Relaxed structures: Fm-3m KF(100) on R3m MoS2(0001)

3 cells of KF(100) on 5 of MoS2(0001), with [001] along [10-10]; the film is strained by +4.3% and +0.4% in the plane and −0.6% along its normal. The learned potential PET-MAD placed the film on the substrate, for up to three pairs of terminations. DFT then relaxed up to 6 Å on each side of the interface, with the rest of the substrate held and the rest of the film rigid, and the same atoms of each slab alone.

The interface (21 F, 21 K, 20 Mo and 40 S atoms), relaxed in r2SCAN+rVV10:
102
Lattice="0 5.5037 0 -7.9439 -2.7519 0 0 0 53.76" pbc="T T F"
S -6.357 -1.825 6.626
S -4.768 0.927 6.626
S -1.591 0.926 6.626
S -3.18 3.678 6.626
S -0.002 3.678 6.626
Mo -6.358 0.008 8.181
Mo -3.18 0.008 8.181
Mo -0.003 0.009 8.181
Mo -4.769 2.76 8.181
Mo -1.591 2.76 8.181
S -6.357 -1.824 9.734
S -4.768 0.927 9.734
S -1.591 0.928 9.734
S -3.179 3.679 9.734
S -0.002 3.679 9.734
S -6.355 0 12.769
S -3.178 0 12.769
S 0 0 12.769
S -4.766 2.752 12.769
S -1.589 2.752 12.769
Mo -4.766 -0.917 14.324
Mo -6.355 1.835 14.324
Mo -3.178 1.835 14.324
Mo 0 1.835 14.324
Mo -1.589 4.586 14.324
S -6.355 0 15.879
S -3.178 0 15.879
S 0 0 15.879
S -4.766 2.752 15.879
S -1.589 2.752 15.879
S -4.766 -0.917 18.972
S -6.355 1.835 18.972
S -3.178 1.835 18.972
S 0 1.835 18.972
S -1.589 4.586 18.972
Mo -6.355 -1.835 20.526
Mo -4.766 0.917 20.526
Mo -1.589 0.917 20.526
Mo -3.178 3.669 20.526
Mo 0 3.669 20.526
S -4.766 -0.917 22.081
S -6.355 1.835 22.081
S -3.178 1.835 22.081
S 0 1.835 22.081
S -1.589 4.586 22.081
S -6.345 -1.842 25.16
S -7.934 0.91 25.16
S -4.756 0.91 25.16
S -1.579 0.91 25.16
S -3.168 3.66 25.16
Mo -6.345 -0.007 26.713
Mo -3.168 -0.008 26.712
Mo -7.935 2.745 26.713
Mo -4.757 2.744 26.713
Mo -1.578 2.744 26.714
S -6.345 -1.845 28.267
S -7.934 0.908 28.266
S -4.752 0.91 28.269
S -1.584 0.909 28.269
S -3.169 3.665 28.265
K -3.107 2.247 31.347
K -0.459 5.024 31.35
K -5.755 -0.485 31.35
F -3.107 -0.484 31.36
F -5.755 2.258 31.356
F -0.458 2.257 31.357
F -5.753 -0.496 33.953
K -3.104 -0.499 33.958
K -5.752 2.255 33.957
F -3.104 2.254 33.952
K -0.456 2.258 33.958
F -0.456 5.009 33.953
K -5.752 -0.497 36.579
F -3.104 -0.497 36.579
F -5.752 2.255 36.579
K -3.104 2.255 36.579
F -0.456 2.255 36.579
K -0.456 5.007 36.579
F -5.752 -0.497 39.202
K -3.104 -0.497 39.202
K -5.752 2.255 39.202
F -3.104 2.255 39.202
K -0.456 2.255 39.202
F -0.456 5.007 39.202
K -5.752 -0.497 41.825
F -3.104 -0.497 41.825
F -5.752 2.255 41.825
K -3.104 2.255 41.825
F -0.456 2.255 41.825
K -0.456 5.007 41.825
F -5.751 -0.496 44.463
K -3.095 -0.488 44.451
K -5.743 2.263 44.451
F -3.103 2.256 44.463
K -0.447 2.264 44.451
F -0.455 5.008 44.463
K -5.753 -0.496 47.076
F -3.106 -0.5 47.056
F -5.754 2.252 47.056
K -3.105 2.255 47.076
F -0.458 2.252 47.056
K -0.457 5.007 47.076

The strained slab of Fm-3m KF(100) alone (21 F and 21 K atoms), relaxed in r2SCAN+rVV10:
42
Lattice="0 5.5037 0 -7.9439 -2.7519 0 0 0 28.8" pbc="T T F"
K -5.752 -0.502 6.526
F -3.104 -0.502 6.544
F -5.752 2.25 6.544
F -0.456 2.25 6.544
K -3.104 2.25 6.526
K -0.456 5.002 6.526
F -5.753 -0.502 9.145
F -3.105 2.25 9.145
F -0.457 5.002 9.145
K -3.103 -0.502 9.155
K -5.752 2.25 9.155
K -0.456 2.25 9.155
K -5.751 -0.502 11.777
F -3.103 -0.502 11.777
F -5.751 2.25 11.777
K -3.103 2.25 11.777
F -0.455 2.25 11.777
K -0.455 5.002 11.777
F -5.751 -0.502 14.4
K -3.103 -0.502 14.4
K -5.751 2.25 14.4
F -3.103 2.25 14.4
K -0.455 2.25 14.4
F -0.455 5.002 14.4
K -5.751 -0.502 17.022
F -3.103 -0.502 17.022
F -5.751 2.25 17.022
K -3.103 2.25 17.022
F -0.455 2.25 17.022
K -0.455 5.002 17.022
K -3.094 -0.494 19.649
K -5.742 2.258 19.649
K -0.446 2.258 19.649
F -5.751 -0.501 19.661
F -3.103 2.25 19.661
F -0.455 5.002 19.661
K -5.752 -0.502 22.274
F -3.105 -0.505 22.253
F -5.753 2.247 22.253
K -3.104 2.25 22.274
F -0.457 2.247 22.253
K -0.456 5.002 22.274
